Relaxed structures from a DFT study of Fe on Ti's site in Ti (P63/mmc)

They can include metastable forms and reference structures, such as a clean host or a free molecule. Learned potentials proposed many of the starting structures, and made any amorphous part.

A periodic cell (FeTi95, net moment 3.1 μB), relaxed in PBEsol:
96
Lattice="11.6032 0 0 -5.8016 10.0487 0 0 0 13.7671" pbc="T T T"
Fe -0.005 1.678 1.14
Ti 2.867 1.719 1.143
Ti 5.806 1.678 1.142
Ti 8.746 1.719 1.141
Ti -1.464 4.135 1.142
Ti 1.471 4.132 1.142
Ti 4.353 4.187 1.142
Ti 7.257 4.187 1.142
Ti -2.898 6.7 1.142
Ti 0.004 6.673 1.143
Ti 2.906 6.699 1.142
Ti 5.805 6.702 1.142
Ti -4.403 9.224 1.142
Ti -1.471 9.226 1.143
Ti 1.479 9.227 1.143
Ti 4.412 9.226 1.142
Ti 4.344 0.835 3.425
Ti 7.267 0.836 3.426
Ti 1.407 0.865 3.388
Ti 10.202 0.864 3.391
Ti 0.004 3.297 3.39
Ti 5.805 3.356 3.436
Ti -1.438 5.855 3.427
Ti 1.446 5.854 3.425
Ti 4.36 5.86 3.436
Ti 7.251 5.86 3.436
Ti -2.9 8.387 3.426
Ti 0.004 8.375 3.416
Ti 2.908 8.386 3.425
Ti 2.931 3.366 3.455
Ti 8.68 3.366 3.454
Ti 5.805 8.344 3.455
Ti 0.004 1.676 5.699
Ti 2.896 1.666 5.721
Ti 5.805 1.678 5.718
Ti 8.714 1.667 5.721
Ti -1.435 4.186 5.721
Ti 1.442 4.187 5.722
Ti 4.356 4.189 5.741
Ti 7.254 4.189 5.74
Ti -2.899 6.7 5.718
Ti 0.004 6.706 5.73
Ti 2.906 6.7 5.718
Ti 5.805 6.699 5.741
Ti -4.343 9.224 5.721
Ti -1.442 9.21 5.73
Ti 1.449 9.21 5.729
Ti 4.35 9.224 5.722
Ti 1.461 0.835 8.026
Ti 4.356 0.844 8.026
Ti 7.253 0.844 8.025
Ti 10.15 0.835 8.025
Ti 2.891 3.343 8.026
Ti 5.805 3.344 8.025
Ti 8.718 3.344 8.026
Ti 0.003 3.358 8.025
Ti -1.452 5.862 8.026
Ti 1.46 5.862 8.026
Ti 4.349 5.866 8.025
Ti 7.262 5.866 8.025
Ti -2.901 8.371 8.026
Ti 0.004 8.375 8.026
Ti 2.908 8.371 8.026
Ti 5.806 8.39 8.026
Ti 2.896 1.666 10.332
Ti 5.805 1.678 10.334
Ti 8.713 1.667 10.33
Ti -1.435 4.186 10.33
Ti 1.441 4.186 10.331
Ti 4.355 4.189 10.31
Ti 7.254 4.189 10.311
Ti -2.899 6.699 10.334
Ti 0.004 6.707 10.322
Ti 2.906 6.699 10.334
Ti 5.805 6.699 10.31
Ti -4.343 9.225 10.331
Ti -1.441 9.209 10.322
Ti 1.449 9.21 10.322
Ti 4.35 9.223 10.33
Ti 0.004 1.676 10.352
Ti 4.343 0.835 12.626
Ti 7.267 0.836 12.625
Ti 2.931 3.366 12.597
Ti 5.805 3.357 12.615
Ti 8.679 3.367 12.596
Ti -1.438 5.855 12.625
Ti 1.445 5.854 12.626
Ti 4.36 5.86 12.615
Ti 7.251 5.86 12.615
Ti 5.805 8.345 12.596
Ti -2.9 8.387 12.626
Ti 0.004 8.375 12.635
Ti 2.907 8.387 12.626
Ti 1.406 0.867 12.665
Ti 10.202 0.865 12.661
Ti 0.003 3.297 12.662

A periodic cell (FeTi95, net moment 2.8 μB), relaxed in PBEsol:
96
Lattice="11.6032 0 0 -5.8016 10.0487 0 0 0 13.7671" pbc="T T T"
Fe 0 1.675 1.147
Ti 2.862 1.716 1.147
Ti 5.802 1.678 1.147
Ti 8.742 1.716 1.147
Ti -1.467 4.132 1.147
Ti 1.467 4.132 1.147
Ti 4.349 4.186 1.147
Ti 7.254 4.186 1.147
Ti -2.903 6.698 1.147
Ti 0 6.672 1.147
Ti 2.903 6.698 1.147
Ti 5.802 6.701 1.147
Ti -4.407 9.225 1.147
Ti -1.474 9.225 1.147
Ti 1.474 9.225 1.147
Ti 4.407 9.225 1.147
Ti 4.341 0.834 3.431
Ti 7.262 0.834 3.431
Ti 1.404 0.864 3.394
Ti 10.199 0.864 3.394
Ti 0 3.296 3.394
Ti 5.802 3.356 3.442
Ti -1.442 5.855 3.431
Ti 1.443 5.855 3.431
Ti 4.356 5.859 3.442
Ti 7.247 5.859 3.442
Ti -2.903 8.384 3.431
Ti 0 8.374 3.422
Ti 2.903 8.384 3.431
Ti 2.928 3.365 3.46
Ti 8.676 3.365 3.46
Ti 5.802 8.343 3.46
Ti 0 1.675 5.704
Ti 2.893 1.665 5.726
Ti 5.802 1.677 5.724
Ti 8.71 1.665 5.726
Ti -1.438 4.185 5.726
Ti 1.438 4.185 5.726
Ti 4.352 4.188 5.746
Ti 7.251 4.188 5.746
Ti -2.902 6.698 5.724
Ti 0 6.707 5.733
Ti 2.902 6.698 5.724
Ti 5.802 6.698 5.746
Ti -4.346 9.223 5.726
Ti -1.444 9.207 5.733
Ti 1.444 9.207 5.733
Ti 4.346 9.223 5.726
Ti 1.455 0.834 8.031
Ti 4.352 0.841 8.031
Ti 7.251 0.841 8.031
Ti 10.148 0.834 8.031
Ti 2.889 3.342 8.031
Ti 5.802 3.344 8.031
Ti 8.715 3.342 8.031
Ti 0 3.355 8.031
Ti -1.454 5.861 8.031
Ti 1.454 5.861 8.031
Ti 4.346 5.865 8.031
Ti 7.257 5.865 8.031
Ti -2.904 8.371 8.031
Ti 0 8.374 8.031
Ti 2.904 8.371 8.031
Ti 5.802 8.388 8.031
Ti 2.893 1.665 10.335
Ti 5.802 1.677 10.338
Ti 8.71 1.665 10.335
Ti -1.438 4.185 10.335
Ti 1.438 4.185 10.335
Ti 4.352 4.188 10.315
Ti 7.251 4.188 10.315
Ti -2.902 6.698 10.338
Ti 0 6.707 10.328
Ti 2.902 6.698 10.338
Ti 5.802 6.698 10.315
Ti -4.346 9.223 10.335
Ti -1.444 9.207 10.328
Ti 1.444 9.207 10.328
Ti 4.346 9.223 10.335
Ti 0 1.675 10.358
Ti 4.341 0.834 12.631
Ti 7.262 0.834 12.631
Ti 2.928 3.365 12.601
Ti 5.802 3.356 12.62
Ti 8.676 3.365 12.601
Ti -1.442 5.855 12.631
Ti 1.443 5.855 12.631
Ti 4.356 5.859 12.62
Ti 7.247 5.859 12.62
Ti 5.802 8.343 12.601
Ti -2.903 8.384 12.631
Ti 0 8.374 12.64
Ti 2.903 8.384 12.631
Ti 1.404 0.864 12.668
Ti 10.199 0.864 12.668
Ti 0 3.296 12.668
